Relaxed structures from a DFT study of these cases:
- a regular As-As bond near the interface of Al2O3 on As-terminated In0.5Ga0.5As(001)
- a regular As-As bond with added H near the interface of Al2O3 on As-terminated In0.5Ga0.5As(001)

They can include metastable forms and reference structures, such as a clean host or a free molecule. Learned potentials proposed many of the starting structures, and made any amorphous part.

A periodic cell (Al58As56Ga24H5In24O81, charge +1), relaxed in r2SCAN:
248
Lattice="11.849 0 0 0 11.7451 0 -0.5169 -0.4714 31.2563" pbc="T T T"
As 0.911 0.717 0.222
As 4.135 4.703 0.22
As 7.958 2.064 0.267
As 8.11 7.734 0.259
As 10.639 4.819 0.409
H 5.246 5.72 0.428
As 0.662 6.486 0.518
As 3.456 9.334 0.64
As 9.594 9.69 0.648
In 11.793 2.738 1.565
In 5.782 8.71 1.559
Ga 2.633 11.45 1.602
In 5.712 2.919 1.693
Ga 8.517 -0.011 1.76
Ga 2.615 5.7 1.919
Ga 8.992 5.924 1.858
In 11.678 8.596 1.893
As 4.089 1.286 3.007
As 10.078 1.372 3.117
As 7.377 4.402 3.11
As 4.176 7.181 3.188
As 7.241 10.157 3.215
As 1.406 4.094 3.301
As 1.382 10.119 3.303
As 10.121 7.268 3.514
Ga 8.677 2.818 4.571
In 5.637 11.65 4.635
Ga 2.837 2.702 4.672
In 5.704 5.699 4.686
Ga 2.792 8.627 4.671
In 11.575 11.6 4.668
In 11.704 5.625 4.77
Ga 8.638 8.731 4.764
As 1.412 1.272 6.122
As 7.306 1.348 6.069
As 4.102 10.145 6.138
As 4.158 4.184 6.155
As 10.007 4.213 6.155
As 1.437 7.171 6.156
As 7.275 7.205 6.156
As 10.024 10.161 6.197
Ga 8.648 -0.106 7.578
In 5.753 2.756 7.636
In 11.661 2.754 7.575
Ga 2.781 5.685 7.575
Ga 8.658 5.731 7.595
In 11.649 8.636 7.605
In 5.695 8.684 7.612
Ga 2.74 11.573 7.626
As 10.042 1.309 9.04
As 1.393 4.253 9.035
As 4.119 7.158 9.039
As 4.125 1.299 9.095
As 7.315 4.27 9.095
As 10.023 7.186 9.08
As 1.384 10.104 9.098
As 7.3 10.165 9.053
Ga 2.759 2.814 10.505
Ga 8.714 2.786 10.492
In 11.612 5.671 10.512
Ga 2.759 8.59 10.507
Ga 8.642 8.689 10.515
In 11.61 11.585 10.529
In 5.732 -0.155 10.574
In 5.685 5.729 10.551
As 1.353 1.382 11.935
As 7.357 1.367 11.992
As 10.058 4.18 12.018
As 4.101 4.259 12.048
As 1.373 7.122 11.966
As 7.278 7.212 12
As 4.155 10.03 11.961
As 9.993 10.149 12.008
Ga 2.754 -0.156 13.222
Ga 8.635 5.674 13.363
In 11.589 8.587 13.361
Ga 8.696 -0.059 13.496
In 5.798 2.843 13.475
Ga 2.683 5.691 13.509
In -0.181 2.769 13.563
In 5.727 8.644 13.573
As 1.292 10.237 14.625
As 4.176 1.204 14.678
As 10.018 7.056 14.802
As 7.311 4.371 15.012
As 3.98 7.192 14.988
As 7.387 10.214 14.956
As 10.096 1.343 15.128
As 1.392 4.189 15.126
Ga 8.878 8.671 16.249
Ga 2.662 8.959 16.157
Ga 2.896 2.495 16.282
In 5.575 -0.205 16.381
Ga 8.667 2.905 16.479
In 5.513 5.674 16.501
In 11.525 5.713 16.472
In -0.191 11.386 16.463
H 5.902 8.829 17.108
As 0.712 7.934 17.436
As 6.878 7.735 17.473
H 8.399 0.304 17.748
As 2.033 0.526 17.73
As 4.574 3.511 17.713
As 7.293 1.343 17.798
As 10.627 9.413 17.892
As 3.685 10.406 17.874
As 9.979 4.498 18.258
H 1.135 7.721 18.877
Al 3.036 3.98 19.404
O 9.66 -0.224 19.722
O 1.429 4.681 19.741
O 6.897 5.917 19.844
O 0.047 1.964 19.893
Al -0.14 3.761 19.86
Al 6.943 7.873 19.909
Al 8.651 5.726 19.992
Al 1.617 1.05 20.073
O 6.926 9.671 20.106
Al 7.486 1.768 20.231
O 4.595 0.372 20.364
O 8.784 7.511 20.409
Al 10.441 1.076 20.485
O 9.163 2.353 20.526
O 2.789 2.462 20.452
O 3.842 5.181 20.535
Al 8.38 10.679 20.471
O 6.101 2.808 20.725
Al 5.714 10.886 20.748
Al 4.497 1.99 20.782
Al 5.486 5.781 20.881
O 7.215 0.182 21.012
Al 2.15 5.856 21.029
O 5.459 7.56 21.057
O 1.185 -0.103 21.283
O 2.656 7.532 21.403
O 11.188 3.854 21.594
O 8.771 4.978 21.62
O 0.401 6.403 21.592
Al 9.873 8.257 21.666
O -0.279 8.912 21.836
O 9.144 9.883 21.856
Al 9.36 3.337 22.028
Al 4.154 8.345 22.023
O 4.782 10.054 22.055
O 10.548 0.777 22.265
O 6.248 5.161 22.407
Al 1.105 7.869 22.382
Al 0.682 10.42 22.371
O 4.372 2.717 22.486
Al 6.177 3.36 22.472
O 2.012 4.805 22.51
O 7.805 2.584 22.645
Al 0.2 5.009 22.634
Al 2.748 3.302 22.929
Al 7.941 5.918 22.937
O 9.316 7.177 22.993
O 1.973 9.414 23.021
Al 9.749 10.861 23.206
Al 11.44 1.875 23.349
O 1.271 2.469 23.361
Al 4.809 11 23.617
O 5.902 0.783 23.721
O 10.12 3.024 23.687
O 4.129 7.73 23.72
O 11.425 10.737 23.806
O 8.499 0.047 24.005
Al 7.493 1.499 24.011
O 1.251 7.325 24.085
O 3.557 0.536 24.154
O 7.113 7.098 24.214
O 6.111 3.174 24.312
O -0.383 5.187 24.324
O 8.319 4.871 24.401
O 6.164 10.058 24.399
Al 4.666 1.948 24.483
O 9.081 9.462 24.513
Al 8.834 7.74 24.625
Al 2.604 8.584 24.571
O 3.267 3.326 24.688
Al 5.423 7.203 24.793
Al 9.973 4.318 24.922
O 3.791 9.979 24.863
O -0.024 1.387 25.019
Al 7.754 10.478 24.983
Al 6.696 4.625 25.137
Al 1.513 2.372 25.276
O 5.146 5.503 25.295
Al 0.826 6.123 25.324
Al -0.13 -0.304 25.402
Al 3.038 -0.297 25.701
O 7.907 1.668 25.811
Al 3.639 4.648 25.871
O 2.478 5.899 25.947
O 1.37 10.735 25.926
O 9.594 6.975 25.954
Al 5.357 9.862 26.017
O 2.477 1.298 26.321
O 4.968 1.966 26.291
O 0.976 3.668 26.285
O 5.358 8.103 26.325
O 2.259 8.436 26.327
O 10.321 0.031 26.485
O 9.87 3.461 26.461
Al 9.542 1.668 26.61
O 7.151 10.262 26.616
Al 6.581 2.316 26.803
O 6.831 4.08 26.778
O 0.307 6.726 26.908
O 4.44 11.114 26.899
Al 10.59 7.557 27.26
O 11.161 9.254 27.266
Al 1.155 9.552 27.346
O 3.536 3.858 27.486
Al 2.153 6.979 27.493
Al 3.518 2.037 27.578
Al 1.114 3.656 28.018
Al 10.648 10.825 28.004
Al 5.224 7.617 28.058
O 3.853 6.519 28.247
Al 9.709 3.702 28.325
Al 7.724 10.007 28.281
O 9.4 1.924 28.38
Al 6.773 4.845 28.371
O 6.608 6.581 28.429
O 8.447 8.451 28.362
O 0.493 11.132 28.367
O 6.924 2.012 28.463
O 1.877 2.134 28.651
O 11.365 4.1 28.714
O 1.693 5.304 28.715
O 1.786 8.444 28.666
O 9.077 11.107 28.745
Al 4.773 11.211 28.671
O 8.482 4.911 28.771
O 10.361 6.752 28.848
O 4.717 9.153 28.794
O 4.48 1.333 28.927
Al 3.637 4.896 29.01
O 6.57 11.155 29.032
Al 8.461 6.853 29.111
Al 8.024 0.793 29.239
O 5.447 4.096 29.245
O 2.994 11.036 29.199
Al 1.567 0.454 29.368
Al -0.075 5.731 29.377
Al 3.07 9.271 29.596
Al 5.691 2.353 29.736
H 9.51 9.425 30.479

A periodic cell (Al58As56Ga24H5In24O81, charge +2, net moment 1 μB), relaxed in r2SCAN:
248
Lattice="11.849 0 0 0 11.7451 0 -0.5169 -0.4714 31.2563" pbc="T T T"
As 0.91 0.703 0.226
As 4.13 4.689 0.217
As 7.963 2.057 0.284
As 8.109 7.727 0.261
As 10.63 4.791 0.406
H 5.241 5.704 0.438
As 0.652 6.462 0.524
As 3.457 9.317 0.636
As 9.594 9.68 0.658
In 11.788 2.718 1.574
In 5.779 8.698 1.565
Ga 2.631 11.429 1.607
In 5.708 2.899 1.703
Ga 8.517 -0.026 1.773
Ga 2.61 5.678 1.923
Ga 8.989 5.904 1.856
In 11.675 8.574 1.9
As 4.085 1.262 3.015
As 10.078 1.352 3.131
As 7.374 4.383 3.117
As 4.172 7.16 3.192
As 7.242 10.135 3.226
As 1.403 4.072 3.309
As 1.381 10.096 3.31
As 10.116 7.243 3.518
Ga 8.674 2.796 4.58
In 5.635 11.626 4.642
Ga 2.835 2.678 4.679
In 5.701 5.678 4.691
Ga 2.79 8.603 4.677
In 11.575 11.575 4.676
In 11.701 5.603 4.776
Ga 8.637 8.704 4.772
As 1.413 1.244 6.133
As 7.306 1.32 6.079
As 4.103 10.118 6.149
As 4.159 4.158 6.164
As 10.007 4.189 6.166
As 1.437 7.143 6.167
As 7.278 7.175 6.168
As 10.026 10.132 6.207
In 5.752 2.726 7.642
In 11.662 2.727 7.58
Ga 2.781 5.656 7.581
Ga 8.66 5.701 7.607
In 11.649 8.607 7.613
In 5.698 8.656 7.617
Ga 2.74 11.543 7.636
Ga 8.649 11.61 7.585
As 1.397 4.22 9.047
As 4.124 7.127 9.048
As 4.128 1.267 9.11
As 10.047 1.277 9.051
As 7.319 4.231 9.111
As 10.027 7.156 9.097
As 1.387 10.069 9.114
As 7.306 10.131 9.066
Ga 8.72 2.746 10.504
Ga 2.76 2.779 10.513
In 11.619 5.638 10.52
Ga 2.768 8.556 10.514
Ga 8.643 8.655 10.526
In 11.611 11.553 10.537
In 5.687 5.692 10.554
In 5.733 11.552 10.581
As 1.361 1.34 11.953
As 7.363 1.32 12.012
As 10.067 4.143 12.033
As 1.391 7.082 11.982
As 7.277 7.174 12.012
As 4.162 9.992 11.984
As 9.995 10.117 12.029
As 4.102 4.225 12.062
Ga 2.768 -0.189 13.24
Ga 8.643 5.642 13.363
In 11.61 8.557 13.355
Ga 8.697 -0.103 13.521
In 5.799 2.806 13.473
Ga 2.688 5.646 13.528
In -0.172 2.731 13.57
In 5.722 8.589 13.588
As 4.196 1.164 14.704
As 1.311 10.197 14.654
As 10.049 7.017 14.789
As 7.32 4.329 15.01
As 3.991 7.135 15.036
As 7.395 10.121 14.995
As 10.095 1.313 15.14
As 1.405 4.139 15.156
Ga 2.62 8.86 16.182
Ga 2.901 2.44 16.304
Ga 8.915 8.582 16.278
In 5.594 11.465 16.374
Ga 8.671 2.881 16.485
In 5.573 5.638 16.532
In 11.518 5.665 16.471
In -0.222 11.33 16.452
As 6.946 7.691 17.462
As 0.692 7.88 17.485
H 8.409 0.266 17.739
As 2.005 0.489 17.726
As 7.301 1.299 17.79
As 4.57 3.464 17.781
As 10.629 9.382 17.927
As 3.673 10.371 17.862
As 9.93 4.51 18.255
H 1.136 7.679 18.919
Al 2.961 4.037 19.359
H 4.075 0.057 19.541
O 9.66 -0.179 19.722
O 1.374 4.726 19.731
O 6.843 5.965 19.84
O 0.004 2.009 19.874
Al -0.196 3.807 19.861
Al 6.921 7.902 19.895
Al 1.534 1.089 20.044
Al 8.605 5.757 19.976
O 6.947 9.696 20.11
O 4.681 0.443 20.23
Al 7.529 1.777 20.203
O 2.745 2.458 20.353
O 8.756 7.535 20.418
Al 10.434 1.11 20.51
O 9.168 2.385 20.543
O 3.801 5.222 20.497
Al 8.41 10.696 20.473
Al 4.502 2.19 20.598
O 6.162 2.816 20.695
Al 5.795 10.88 20.798
Al 5.435 5.841 20.888
O 7.219 0.206 21.025
Al 2.116 5.888 21.027
O 5.421 7.626 21.05
O 1.182 -0.08 21.259
O 2.631 7.562 21.392
O 11.165 3.89 21.599
O 8.733 5.005 21.604
O 0.38 6.431 21.605
Al 9.868 8.267 21.667
O -0.286 8.943 21.832
O 9.148 9.901 21.86
Al 9.342 3.379 22.045
Al 4.106 8.401 22.021
O 4.747 10.145 22.032
O 10.559 0.803 22.277
O 4.35 2.789 22.347
O 6.215 5.189 22.388
Al 1.09 7.9 22.384
Al 0.675 10.45 22.365
Al 6.161 3.378 22.454
O 2 4.825 22.497
Al 0.188 5.033 22.645
O 7.797 2.617 22.661
Al 2.754 3.33 22.931
Al 7.917 5.947 22.93
O 9.317 7.19 22.993
O 1.986 9.447 22.998
Al 9.744 10.858 23.232
Al 11.432 1.912 23.364
O 1.27 2.499 23.363
Al 4.796 11.042 23.641
O 5.886 0.821 23.696
O 10.113 3.063 23.697
O 4.121 7.773 23.709
O 11.428 10.752 23.81
O 8.486 0.063 23.999
Al 7.487 1.52 24.012
O 1.239 7.371 24.085
O 3.551 0.574 24.163
O 7.102 7.14 24.19
O 6.07 3.2 24.291
O -0.39 5.219 24.332
O 8.295 4.897 24.396
O 6.154 10.098 24.395
Al 4.667 1.965 24.531
O 9.075 9.481 24.511
Al 8.83 7.755 24.623
Al 2.594 8.618 24.576
O 3.295 3.343 24.672
Al 5.415 7.228 24.781
Al 9.957 4.36 24.937
O 3.783 10.012 24.859
O -0.022 1.405 25.021
Al 7.749 10.497 24.989
Al 6.676 4.632 25.137
Al 1.509 2.386 25.281
O 5.139 5.53 25.287
Al 0.814 6.166 25.326
Al -0.133 -0.286 25.408
Al 3.032 -0.274 25.716
O 7.895 1.689 25.811
Al 3.632 4.674 25.87
O 2.467 5.922 25.934
O 9.593 6.986 25.948
O 1.37 10.753 25.924
Al 5.354 9.881 26.024
O 2.483 1.324 26.326
O 4.978 1.975 26.312
O 0.985 3.683 26.285
O 5.35 8.123 26.314
O 2.261 8.458 26.329
O 10.312 0.052 26.482
O 9.858 3.485 26.465
Al 9.536 1.691 26.614
O 7.147 10.268 26.615
Al 6.586 2.33 26.832
O 6.819 4.094 26.777
O 0.3 6.757 26.91
O 4.436 11.133 26.901
Al 10.575 7.581 27.269
O 11.156 9.278 27.262
Al 1.15 9.569 27.351
O 3.537 3.877 27.482
Al 2.146 6.996 27.497
Al 3.513 2.058 27.598
Al 1.113 3.674 28.02
Al 10.647 10.848 28.006
Al 5.219 7.634 28.051
O 3.851 6.534 28.238
Al 9.706 3.717 28.342
O 8.464 8.46 28.346
Al 7.729 10.016 28.283
O 9.399 1.938 28.382
Al 6.768 4.867 28.371
O 6.606 6.603 28.42
O 0.494 11.156 28.359
O 6.928 2.034 28.489
O 1.878 2.152 28.658
O 11.366 4.116 28.713
O 1.691 5.327 28.709
O 1.782 8.461 28.667
O 9.076 11.119 28.748
Al 4.773 11.227 28.677
O 8.477 4.929 28.77
O 4.716 9.171 28.785
O 4.483 1.349 28.937
O 10.362 6.765 28.853
Al 3.639 4.913 29.012
O 6.572 11.166 29.028
Al 8.462 6.867 29.115
O 5.444 4.116 29.245
O 2.994 11.05 29.203
Al 8.022 0.801 29.254
Al 1.567 0.467 29.378
Al -0.074 5.746 29.38
Al 3.071 9.284 29.598
Al 5.686 2.374 29.759
H 9.513 9.422 30.489

A periodic cell (Al58As56Ga24H5In24O81, charge +2, net moment 1 μB), relaxed in r2SCAN:
248
Lattice="11.849 0 0 0 11.7451 0 -0.5169 -0.4714 31.2563" pbc="T T T"
As 0.914 0.721 0.219
As 4.115 4.676 0.192
As 7.95 2.061 0.256
As 8.136 7.695 0.262
As 10.619 4.794 0.39
H 5.207 5.71 0.419
As 0.635 6.469 0.481
As 9.58 9.68 0.644
As 3.981 9.908 0.649
In 11.772 2.737 1.573
In 5.719 2.931 1.677
In 5.951 8.589 1.702
Ga 2.589 11.632 1.74
Ga 8.515 -0.015 1.757
Ga 2.565 5.642 1.87
Ga 9.008 5.899 1.874
In 11.647 8.567 1.885
As 4.12 1.349 3.085
As 10.067 1.367 3.117
As 7.374 4.401 3.107
As 4.096 7.19 3.118
As 1.386 4.085 3.314
As 1.388 10.089 3.266
As 7.295 10.172 3.285
As 10.122 7.254 3.532
Ga 8.669 2.809 4.59
Ga 2.83 2.737 4.724
In 5.697 5.728 4.652
Ga 2.782 8.637 4.691
In 5.637 11.635 4.683
In 11.58 11.593 4.658
In 11.697 5.615 4.799
Ga 8.67 8.726 4.82
As 1.408 1.26 6.126
As 7.307 1.343 6.089
As 4.164 4.225 6.16
As 9.998 4.195 6.169
As 1.437 7.164 6.166
As 7.262 7.2 6.162
As 4.095 10.126 6.158
As 10.057 10.158 6.224
In 11.647 2.727 7.599
In 5.743 2.758 7.649
Ga 2.775 5.687 7.609
Ga 8.638 5.705 7.613
In 11.654 8.619 7.646
In 5.684 8.66 7.648
Ga 2.725 11.557 7.65
Ga 8.65 11.624 7.605
As 1.382 4.233 9.043
As 4.118 1.284 9.098
As 10.036 1.284 9.069
As 7.305 4.247 9.12
As 4.109 7.141 9.077
As 10.007 7.16 9.086
As 1.384 10.086 9.129
As 7.295 10.145 9.067
Ga 8.695 2.748 10.528
Ga 2.741 2.782 10.521
In 11.59 5.64 10.531
Ga 8.629 8.659 10.54
In 5.672 5.698 10.587
Ga 2.744 8.566 10.554
In 5.713 11.561 10.597
In 11.596 11.552 10.566
As 1.344 1.345 11.959
As 7.343 1.317 12.023
As 10.046 4.142 12.04
As 1.336 7.096 11.993
As 7.262 7.187 12.023
As 4.145 9.998 11.998
As 9.977 10.112 12.035
As 4.083 4.214 12.06
Ga 2.732 -0.197 13.265
Ga 8.622 5.641 13.379
In 11.553 8.554 13.418
Ga 8.664 -0.129 13.547
In 5.761 2.78 13.498
Ga 2.653 5.643 13.513
In -0.201 2.718 13.591
In 5.715 8.607 13.626
As 4.173 1.127 14.726
As 1.27 10.195 14.682
As 9.974 7.018 14.847
As 7.283 4.327 15.003
As 3.94 7.138 14.991
As 7.396 10.12 15.028
As 1.391 4.126 15.139
As 10.084 1.281 15.157
Ga 2.653 8.905 16.206
Ga 2.866 2.406 16.315
Ga 8.765 8.494 16.41
In 5.565 11.412 16.419
Ga 8.636 2.857 16.461
In 5.481 5.625 16.48
In 11.534 5.674 16.452
In -0.227 11.318 16.541
As 6.647 7.761 17.523
As 0.693 7.877 17.478
As 4.537 3.45 17.74
H 8.381 0.293 17.77
As 2.019 0.465 17.783
As 7.26 1.317 17.795
As 3.69 10.328 17.933
As 10.59 9.325 17.965
As 9.983 4.486 18.239
H 6.655 5.79 18.778
H 1.126 7.621 18.909
Al 2.999 3.996 19.396
O 9.679 -0.174 19.707
O 1.412 4.719 19.732
O 6.845 5.489 19.717
O 0.059 1.998 19.911
Al -0.148 3.79 19.851
Al 8.674 5.725 19.942
Al 6.936 8.086 19.853
Al 1.62 1.072 20.105
O 6.935 9.816 20.08
Al 7.493 1.827 20.2
O 4.561 0.429 20.371
Al 10.45 1.12 20.484
O 9.17 2.394 20.519
O 2.755 2.516 20.529
O 3.827 5.204 20.517
O 8.631 7.491 20.455
Al 8.39 10.784 20.483
Al 4.502 2.062 20.737
O 6.113 2.852 20.716
Al 5.712 10.982 20.746
Al 5.466 5.755 20.867
O 7.218 0.271 21.038
Al 2.142 5.889 21.018
O 5.545 7.534 20.994
O 1.182 -0.072 21.317
O 2.685 7.556 21.4
O 11.174 3.905 21.582
O 8.758 5.016 21.587
O 0.414 6.441 21.585
Al 9.85 8.288 21.649
O -0.293 8.932 21.846
O 9.13 9.914 21.839
Al 9.361 3.378 22.016
Al 4.206 8.345 21.983
O 4.812 10.063 22.026
O 10.535 0.792 22.261
O 6.264 5.193 22.372
Al 1.112 7.896 22.387
Al 0.674 10.438 22.38
O 4.395 2.744 22.472
Al 6.188 3.382 22.462
O 2.009 4.819 22.491
O 7.816 2.625 22.647
Al 0.204 5.041 22.621
Al 2.737 3.289 22.846
Al 7.955 5.96 22.915
O 9.344 7.199 22.982
O 1.956 9.431 23.039
Al 9.752 10.881 23.199
Al 11.433 1.885 23.343
O 1.263 2.474 23.338
Al 4.813 11.011 23.599
O 5.906 0.798 23.705
O 10.124 3.047 23.672
O 4.162 7.752 23.688
O 11.424 10.768 23.812
O 8.499 0.063 23.995
Al 7.498 1.515 23.989
O 3.56 0.543 24.131
O 1.278 7.32 24.086
O 7.13 7.134 24.187
O 6.113 3.196 24.3
O -0.381 5.208 24.312
Al 4.662 1.968 24.444
O 8.328 4.903 24.381
O 6.166 10.072 24.387
O 9.086 9.484 24.502
O 3.258 3.338 24.645
Al 8.85 7.763 24.61
Al 2.613 8.591 24.565
Al 5.444 7.223 24.771
Al 9.978 4.336 24.902
O 3.793 9.989 24.854
O -0.03 1.423 25.025
Al 7.755 10.496 24.971
Al 6.711 4.638 25.123
Al 1.524 2.407 25.238
O 5.165 5.521 25.271
Al 0.852 6.101 25.318
Al -0.121 -0.272 25.4
Al 3.037 -0.28 25.68
O 7.913 1.683 25.794
Al 3.655 4.654 25.828
O 2.512 5.923 25.941
O 9.593 6.999 25.95
O 1.37 10.755 25.935
Al 5.356 9.877 26.001
O 0.992 3.715 26.25
O 2.473 1.321 26.291
O 4.967 1.976 26.263
O 5.365 8.116 26.309
O 2.267 8.456 26.34
O 9.874 3.478 26.443
O 10.324 0.04 26.481
Al 9.549 1.682 26.586
O 7.149 10.281 26.605
Al 6.581 2.325 26.776
O 6.836 4.088 26.762
O 0.327 6.721 26.904
O 4.434 11.126 26.889
Al 10.616 7.56 27.235
O 11.17 9.258 27.271
Al 1.158 9.568 27.348
Al 3.523 2.051 27.54
O 3.547 3.87 27.455
Al 2.173 6.982 27.482
Al 1.12 3.671 27.987
Al 5.24 7.62 28.036
Al 10.642 10.832 27.994
Al 9.712 3.714 28.299
O 3.864 6.534 28.255
Al 7.712 10.031 28.274
O 9.399 1.938 28.36
O 6.918 2.029 28.444
Al 6.778 4.841 28.357
O 6.617 6.578 28.408
O 8.41 8.473 28.386
O 0.484 11.141 28.376
O 1.872 2.147 28.624
O 11.37 4.114 28.687
O 1.705 5.313 28.695
O 1.788 8.443 28.694
O 9.073 11.121 28.74
Al 4.773 11.24 28.652
O 8.487 4.918 28.759
O 10.356 6.766 28.822
O 4.721 9.149 28.783
O 4.469 1.348 28.907
Al 3.647 4.896 28.982
O 6.561 11.18 29.021
Al 8.455 6.856 29.071
Al 8.028 0.817 29.215
O 5.445 4.106 29.235
O 2.988 11.04 29.182
Al -0.067 5.748 29.327
Al 1.567 0.474 29.351
Al 3.086 9.278 29.557
Al 5.686 2.36 29.716
H 9.482 9.408 30.47

A periodic cell (Al58As56Ga24H5In24O81, charge +2, net moment 1 μB), relaxed in r2SCAN:
248
Lattice="11.849 0 0 0 11.7451 0 -0.5169 -0.4714 31.2563" pbc="T T T"
As 0.927 0.734 0.232
As 7.936 2.056 0.241
As 4.123 4.685 0.193
As 8.149 7.71 0.266
As 10.649 4.831 0.396
H 5.215 5.727 0.386
As 0.665 6.501 0.469
As 9.597 9.697 0.636
As 4 9.93 0.642
In 11.797 2.766 1.571
In 5.74 2.962 1.678
In 5.971 8.615 1.702
Ga 2.619 11.657 1.742
Ga 8.533 0.006 1.754
Ga 2.588 5.67 1.87
Ga 9.034 5.93 1.882
In 11.675 8.599 1.877
As 4.148 1.378 3.09
As 10.089 1.394 3.112
As 7.402 4.428 3.11
As 4.123 7.217 3.122
As 1.412 4.114 3.317
As 1.418 10.116 3.269
As 7.32 10.197 3.286
As 10.155 7.289 3.533
Ga 8.702 2.841 4.593
Ga 2.863 2.772 4.727
In 5.733 5.763 4.658
Ga 2.816 8.669 4.696
In 11.614 11.632 4.657
In 5.673 11.672 4.685
In 11.731 5.653 4.803
Ga 8.705 8.764 4.822
As 1.442 1.297 6.132
As 7.343 1.378 6.097
As 10.034 4.232 6.173
As 4.198 4.262 6.167
As 1.474 7.199 6.175
As 7.3 7.24 6.167
As 4.134 10.161 6.163
As 10.095 10.198 6.229
Ga 8.693 -0.079 7.613
In 11.689 2.773 7.606
Ga 2.816 5.728 7.62
Ga 8.68 5.749 7.617
In 5.784 2.8 7.656
In 5.73 8.707 7.658
In 11.696 8.662 7.652
Ga 2.769 11.598 7.654
As 4.162 1.325 9.109
As 10.077 1.333 9.078
As 1.425 4.276 9.06
As 7.347 4.296 9.124
As 4.153 7.186 9.086
As 10.053 7.201 9.096
As 1.432 10.127 9.134
As 7.344 10.19 9.085
Ga 2.791 2.829 10.536
Ga 8.744 2.811 10.534
In 5.767 -0.13 10.613
In 11.651 -0.142 10.562
In 5.72 5.747 10.597
In 11.639 5.692 10.552
Ga 2.794 8.614 10.566
Ga 8.684 8.703 10.556
As 1.39 1.392 11.971
As 7.388 1.396 12.032
As 1.393 7.144 12.014
As 7.313 7.229 12.039
As 4.2 10.045 12.012
As 10.048 10.161 12.039
As 10.092 4.196 12.064
As 4.129 4.271 12.078
Ga 2.787 -0.146 13.271
Ga 8.67 5.696 13.413
In 11.624 8.611 13.441
Ga 8.737 -0.052 13.517
In 5.819 2.865 13.527
Ga 2.709 5.697 13.548
In -0.143 2.775 13.607
In 5.762 8.643 13.643
As 4.207 1.21 14.727
As 1.369 10.233 14.715
As 10.034 7.079 14.867
As 4.023 7.152 15.044
As 7.471 10.198 14.971
As 7.336 4.392 15.065
As 10.149 1.327 15.164
As 1.439 4.179 15.177
Ga 2.732 8.914 16.243
In 5.636 11.48 16.347
Ga 2.92 2.461 16.356
Ga 8.846 8.609 16.392
Ga 8.712 2.904 16.48
In 11.561 5.714 16.491
In -0.139 11.374 16.542
In 5.608 5.725 16.628
As 0.753 7.917 17.504
As 6.691 7.984 17.456
H 8.407 0.312 17.742
As 2.1 0.507 17.827
As 7.299 1.348 17.767
As 4.571 3.494 17.821
As 3.823 10.39 17.937
As 10.67 9.396 17.97
As 9.986 4.475 18.241
H 1.173 7.676 18.94
H 6.68 9.607 18.885
Al 2.971 4.022 19.425
O 9.622 -0.216 19.706
O 1.375 4.722 19.737
O 6.857 5.801 19.831
Al 6.923 7.677 19.817
O 0.047 1.953 19.907
Al -0.164 3.749 19.855
O 6.85 9.706 19.893
Al 8.63 5.651 19.964
Al 1.635 1.064 20.152
Al 7.473 1.774 20.184
O 4.408 0.484 20.409
O 8.715 7.452 20.406
Al 10.437 1.065 20.472
O 9.149 2.331 20.513
Al 8.339 10.723 20.456
O 2.698 2.569 20.634
O 3.797 5.198 20.563
Al 5.512 10.965 20.636
Al 4.486 2.132 20.701
O 6.133 2.846 20.703
O 7.086 0.159 20.914
Al 5.459 5.732 20.9
Al 2.099 5.879 21.047
O 5.476 7.526 21.035
O 1.161 -0.101 21.328
O 2.618 7.55 21.41
O 11.154 3.853 21.58
O 8.746 4.944 21.609
O 0.357 6.417 21.608
Al 9.817 8.238 21.637
O 9.034 9.858 21.821
O -0.349 8.92 21.859
Al 9.343 3.309 22.017
Al 4.151 8.317 21.989
O 4.755 10.046 21.986
O 10.513 0.733 22.245
O 6.238 5.146 22.424
Al 1.052 7.874 22.409
Al 0.633 10.418 22.392
O 4.407 2.741 22.463
Al 6.187 3.341 22.469
O 1.967 4.796 22.502
O 7.796 2.541 22.632
Al 0.164 5 22.625
Al 2.704 3.238 22.752
Al 7.93 5.898 22.921
O 9.291 7.161 22.976
O 1.904 9.406 23.055
Al 9.703 10.813 23.196
Al 11.416 1.828 23.329
O 1.238 2.434 23.302
Al 4.782 10.988 23.576
O 5.875 0.759 23.705
O 10.103 2.984 23.669
O 4.115 7.724 23.693
O 11.376 10.732 23.82
O 8.457 0.019 23.978
Al 7.462 1.478 24.006
O 3.526 0.517 24.111
O 1.228 7.295 24.103
O 7.096 7.071 24.213
O 6.122 3.141 24.311
O 11.429 5.168 24.313
Al 4.628 1.943 24.428
O 8.313 4.851 24.384
O 6.123 10.022 24.359
O 9.043 9.442 24.48
O 3.225 3.299 24.61
Al 8.81 7.718 24.61
Al 2.572 8.562 24.573
Al 5.4 7.178 24.768
O 3.757 9.964 24.839
Al 9.955 4.276 24.896
Al 7.708 10.452 24.949
O -0.03 1.386 25.008
Al 6.683 4.616 25.111
Al 1.518 2.386 25.203
O 5.124 5.475 25.26
Al 0.818 6.054 25.324
Al -0.145 -0.299 25.4
Al 3.008 -0.304 25.666
O 7.888 1.636 25.802
Al 3.61 4.612 25.803
O 2.487 5.899 25.934
O 1.345 10.727 25.939
O 9.568 6.979 25.952
Al 5.314 9.84 25.981
O 0.977 3.694 26.222
O 2.45 1.297 26.276
O 4.936 1.952 26.252
O 5.326 8.081 26.301
O 2.243 8.432 26.349
O 9.852 3.434 26.442
O 10.306 0.018 26.481
Al 9.517 1.645 26.598
O 7.11 10.241 26.585
Al 6.55 2.306 26.762
O 6.817 4.068 26.754
O 0.301 6.686 26.912
O 4.407 11.096 26.873
Al 10.592 7.535 27.235
O 11.148 9.232 27.27
O 3.515 3.842 27.439
Al 1.136 9.545 27.357
Al 3.496 2.024 27.526
Al 2.15 6.956 27.479
Al 1.097 3.645 27.965
Al 5.214 7.593 28.031
Al 10.615 10.804 27.991
Al 9.688 3.688 28.295
Al 6.755 4.818 28.349
O 3.838 6.509 28.252
Al 7.681 10.004 28.255
O 9.372 1.913 28.369
O 6.889 2.002 28.429
O 6.593 6.555 28.414
O 8.387 8.45 28.377
O 0.453 11.114 28.387
O 1.844 2.121 28.607
Al 4.746 11.213 28.636
O 11.348 4.09 28.671
O 1.686 5.277 28.688
O 1.765 8.416 28.701
O 9.041 11.097 28.723
O 8.463 4.89 28.761
O 10.331 6.742 28.822
O 4.697 9.124 28.777
O 4.44 1.321 28.897
Al 3.62 4.868 28.967
O 6.534 11.155 29.006
Al 8.434 6.836 29.07
Al 7.996 0.791 29.205
O 5.417 4.077 29.217
O 2.959 11.013 29.164
Al 1.545 0.454 29.342
Al -0.088 5.723 29.319
Al 3.064 9.255 29.557
Al 5.659 2.334 29.7
H 9.492 9.418 30.459
